Relaxed structures from a DFT study of P at the Σ3 (111)[1-10] symmetric tilt grain boundary in fcc Rh

They can include metastable forms and reference structures, such as a clean host or a free molecule. Learned potentials proposed many of the starting structures, and made any amorphous part.

A slab (PRh143, net moment 6.7 μB), relaxed in r2SCAN with the first 12 atoms held:
144
Lattice="8.0623 4.6548 0 -8.0623 4.6548 0 0 0 37.06" pbc="T T F"
Rh -0.671 1.163 19.633
Rh -4.702 3.491 19.633
Rh -2.015 3.491 19.633
Rh 0.672 3.491 19.633
Rh 3.36 3.491 19.633
Rh 6.047 3.491 19.633
Rh -6.046 5.818 19.633
Rh -3.359 5.818 19.633
Rh -0.671 5.818 19.633
Rh 2.016 5.818 19.633
Rh 4.704 5.818 19.633
Rh 0.672 8.146 19.633
Rh -0.677 1.161 6.499
Rh -4.705 3.507 6.496
Rh -2.024 3.509 6.496
Rh 0.673 3.483 6.506
Rh 3.368 3.479 6.497
Rh -6.032 5.808 6.495
Rh -0.696 5.807 6.496
Rh 2.01 5.815 6.499
Rh 4.698 5.822 6.506
Rh -2.039 8.129 6.496
Rh 0.658 8.138 6.507
P -3.363 5.816 6.741
Rh -3.363 4.272 8.65
Rh -4.7 6.588 8.649
Rh -2.021 1.941 8.661
Rh 0.673 1.938 8.66
Rh -6.066 4.256 8.66
Rh -0.659 4.256 8.661
Rh 2.014 4.261 8.661
Rh 4.7 4.283 8.661
Rh -2.026 6.589 8.651
Rh 0.664 6.593 8.661
Rh 3.359 6.596 8.66
Rh -0.677 8.915 8.66
Rh 0.669 0.391 10.839
Rh -0.68 2.711 10.839
Rh 4.7 2.716 10.835
Rh -4.708 5.039 10.835
Rh -2.016 5.04 10.835
Rh 0.667 5.046 10.84
Rh 3.352 5.037 10.839
Rh 6.048 5.037 10.84
Rh 2.017 7.366 10.839
Rh -3.363 2.699 10.862
Rh 2.001 2.72 10.862
Rh -0.664 7.375 10.863
Rh -0.675 1.162 13.048
Rh -4.706 3.491 13.045
Rh -2.018 3.491 13.045
Rh 0.669 3.489 13.047
Rh 3.358 3.488 13.045
Rh 6.042 3.488 13.045
Rh -6.048 5.815 13.045
Rh -3.362 5.816 13.039
Rh -0.677 5.815 13.045
Rh 2.012 5.816 13.048
Rh 4.7 5.816 13.047
Rh 0.669 8.144 13.046
Rh -2.017 1.938 15.245
Rh 0.67 1.938 15.245
Rh 3.358 1.938 15.24
Rh -6.051 4.264 15.239
Rh -3.361 4.266 15.24
Rh -0.671 4.264 15.239
Rh 2.014 4.266 15.245
Rh 4.701 4.268 15.239
Rh 7.389 4.265 15.245
Rh -2.018 6.592 15.241
Rh 0.67 6.593 15.245
Rh 3.357 6.593 15.245
Rh 0.672 0.387 17.431
Rh -3.36 2.715 17.432
Rh -0.673 2.715 17.431
Rh 2.016 2.714 17.432
Rh 4.702 2.714 17.431
Rh -4.703 5.042 17.43
Rh -2.016 5.042 17.431
Rh 0.671 5.042 17.431
Rh 3.359 5.041 17.431
Rh 6.046 5.041 17.431
Rh -0.673 7.369 17.432
Rh 2.015 7.37 17.432
Rh 0.672 0.387 21.835
Rh -3.36 2.714 21.835
Rh -0.672 2.714 21.835
Rh 2.015 2.715 21.835
Rh 4.703 2.715 21.835
Rh -4.703 5.042 21.835
Rh -2.016 5.042 21.835
Rh 0.672 5.042 21.835
Rh 3.359 5.042 21.835
Rh 6.046 5.042 21.835
Rh -0.672 7.37 21.835
Rh 2.015 7.369 21.835
Rh -2.017 1.938 24.023
Rh 0.671 1.938 24.023
Rh -6.048 4.266 24.023
Rh -3.36 4.266 24.023
Rh -0.673 4.266 24.023
Rh 2.015 4.266 24.023
Rh 4.702 4.266 24.023
Rh 7.389 4.266 24.023
Rh -4.704 6.593 24.023
Rh -2.017 6.593 24.023
Rh 0.671 6.593 24.023
Rh 3.358 6.593 24.023
Rh -0.674 1.162 26.23
Rh 2.013 1.162 26.23
Rh -4.705 3.489 26.23
Rh -2.018 3.489 26.23
Rh 0.669 3.489 26.229
Rh 3.357 3.489 26.23
Rh 6.044 3.489 26.23
Rh -3.362 5.816 26.23
Rh -0.674 5.816 26.23
Rh 2.013 5.816 26.23
Rh 4.701 5.816 26.229
Rh 0.67 8.144 26.23
Rh 0.67 0.386 28.408
Rh -3.361 2.714 28.408
Rh -0.673 2.714 28.408
Rh 2.014 2.714 28.408
Rh 4.702 2.714 28.408
Rh -4.705 5.041 28.408
Rh -2.017 5.041 28.408
Rh 0.67 5.041 28.408
Rh 3.358 5.041 28.408
Rh 6.045 5.041 28.408
Rh -0.673 7.369 28.408
Rh 2.014 7.368 28.408
Rh -2.02 1.937 30.561
Rh 0.668 1.937 30.561
Rh 3.356 1.936 30.561
Rh -6.051 4.264 30.561
Rh -3.363 4.264 30.561
Rh -0.676 4.264 30.561
Rh 2.012 4.264 30.561
Rh 4.699 4.264 30.561
Rh 7.387 4.264 30.561
Rh -2.02 6.591 30.561
Rh 0.668 6.591 30.561
Rh 3.355 6.591 30.561
